Relaxed structures: Cr(110) on TaN-ended TaN(11−21) (ε-TaN structure)

The metal film is strained to fit the substrate, and the learned potential PET-MAD placed it. DFT then relaxed the substrate's upper half and the film's two nearest planes, with the rest of the film rigid.

The substrate's slab alone (30 N and 30 Ta atoms), relaxed in r2SCAN+rVV10:
60
Lattice="5.1009 5.886 0 -6.792 5.886 0 0 0 28.0153" pbc="T T F"
N -1.729 2.735 5.5
N -2.574 8.621 5.5
N 1.261 1.68 6.33
Ta -1.768 4.463 6.257
N 0.416 7.566 6.33
Ta -2.614 10.348 6.257
N -3.124 5.948 6.574
N 2.823 5.948 6.574
Ta -0.738 1.657 6.729
Ta -1.584 7.543 6.729
Ta -5.154 5.702 6.825
Ta 0.792 5.702 6.825
Ta 2.24 2.652 7.735
Ta 1.394 8.538 7.735
N -0.888 5.81 8.11
N -1.734 11.696 8.11
N -1.929 1.968 8.535
N -4.562 4.321 8.486
N 1.384 4.321 8.486
N -2.775 7.854 8.535
Ta -0.678 3.783 8.735
Ta -2.943 5.747 8.731
Ta 3.004 5.747 8.731
Ta -1.524 9.669 8.735
Ta 0.846 0.976 9.685
Ta 0 6.862 9.685
N -2.31 4.203 10.106
N 3.637 4.203 10.106
N -0.016 2.622 10.472
N -4.178 6.236 10.458
N 1.768 6.236 10.458
N -0.861 8.508 10.472
Ta -2.129 2.13 10.663
Ta -4.37 4.081 10.658
Ta 1.576 4.081 10.658
Ta -2.975 8.015 10.663
Ta -1.419 5.215 11.636
Ta -2.264 11.101 11.636
N -4.532 8.482 12.108
N 1.414 8.482 12.108
N 0.375 4.583 12.362
N -2.299 6.901 12.363
N 3.647 6.901 12.363
N -0.471 10.47 12.362
Ta 0.162 2.436 12.616
Ta -4.394 6.386 12.614
Ta 1.552 6.386 12.614
Ta -0.683 8.322 12.616
Ta -2.765 3.661 13.61
Ta -3.61 9.547 13.61
N -6.024 6.765 13.939
N -0.078 6.765 13.939
N -1.01 2.944 14.388
Ta 0.107 4.751 14.377
N -3.729 5.3 14.388
N 2.218 5.3 14.388
Ta -2.1 6.658 14.376
Ta 3.846 6.658 14.376
N -1.855 8.83 14.388
Ta -0.739 10.637 14.377

The strained film alone (48 Cr atoms), relaxed in r2SCAN+rVV10:
48
Lattice="5.1009 5.886 0 -6.792 5.886 0 0 0 28.0153" pbc="T T F"
Cr -1.601 1.837 16.445
Cr 0.807 2.327 16.445
Cr -3.865 3.799 16.445
Cr -1.457 4.289 16.445
Cr 0.95 4.78 16.445
Cr 3.357 5.27 16.445
Cr -6.129 5.761 16.445
Cr -3.721 6.251 16.445
Cr -1.314 6.742 16.445
Cr 1.093 7.232 16.445
Cr -3.578 8.704 16.445
Cr -1.171 9.194 16.445
Cr -0.469 0.856 18.569
Cr -2.733 2.818 18.569
Cr -0.325 3.308 18.569
Cr 2.082 3.798 18.569
Cr -4.997 4.78 18.569
Cr -2.589 5.27 18.569
Cr -0.182 5.761 18.569
Cr 2.225 6.251 18.569
Cr -4.853 7.232 18.569
Cr -2.446 7.723 18.569
Cr -0.039 8.213 18.569
Cr -2.303 10.175 18.569
Cr -1.6 1.837 20.696
Cr 0.807 2.327 20.696
Cr -3.864 3.799 20.696
Cr -1.457 4.289 20.696
Cr 0.95 4.78 20.696
Cr 3.357 5.27 20.696
Cr -6.128 5.761 20.696
Cr -3.721 6.251 20.696
Cr -1.314 6.742 20.696
Cr 1.093 7.232 20.696
Cr -3.578 8.704 20.696
Cr -1.171 9.194 20.696
Cr -0.469 0.856 22.779
Cr -2.733 2.818 22.779
Cr -0.325 3.308 22.779
Cr 2.082 3.799 22.779
Cr -4.997 4.78 22.779
Cr -2.589 5.27 22.779
Cr -0.182 5.761 22.779
Cr 2.225 6.251 22.779
Cr -4.853 7.232 22.779
Cr -2.446 7.723 22.779
Cr -0.039 8.213 22.779
Cr -2.303 10.175 22.779
